Relaxed crystal structures

BeB2 (R3m), relaxed in PBE:
{"group": "R3m", "cell": {"a": 2.968, "c": 8.938}, "sites": [["Be", "3a", 0, 0, 0], ["B", "3a", 0, 0, 0.2224], ["B", "3a", 0, 0, 0.5459]]}

BeB2 (R-3m), relaxed in PBE:
{"group": "R-3m", "cell": {"a": 3.045, "c": 15.154}, "sites": [["Be", "6c", 0, 0, 0.0737], ["B", "6c", 0, 0, 0.1907], ["B", "6c", 0, 0, 0.3135]]}

AlB2 (R3m), relaxed in PBE:
{"group": "R3m", "cell": {"a": 3.058, "c": 10.474}, "sites": [["Al", "3a", 0, 0, 0], ["B", "3a", 0, 0, 0.1995], ["B", "3a", 0, 0, 0.5258]]}
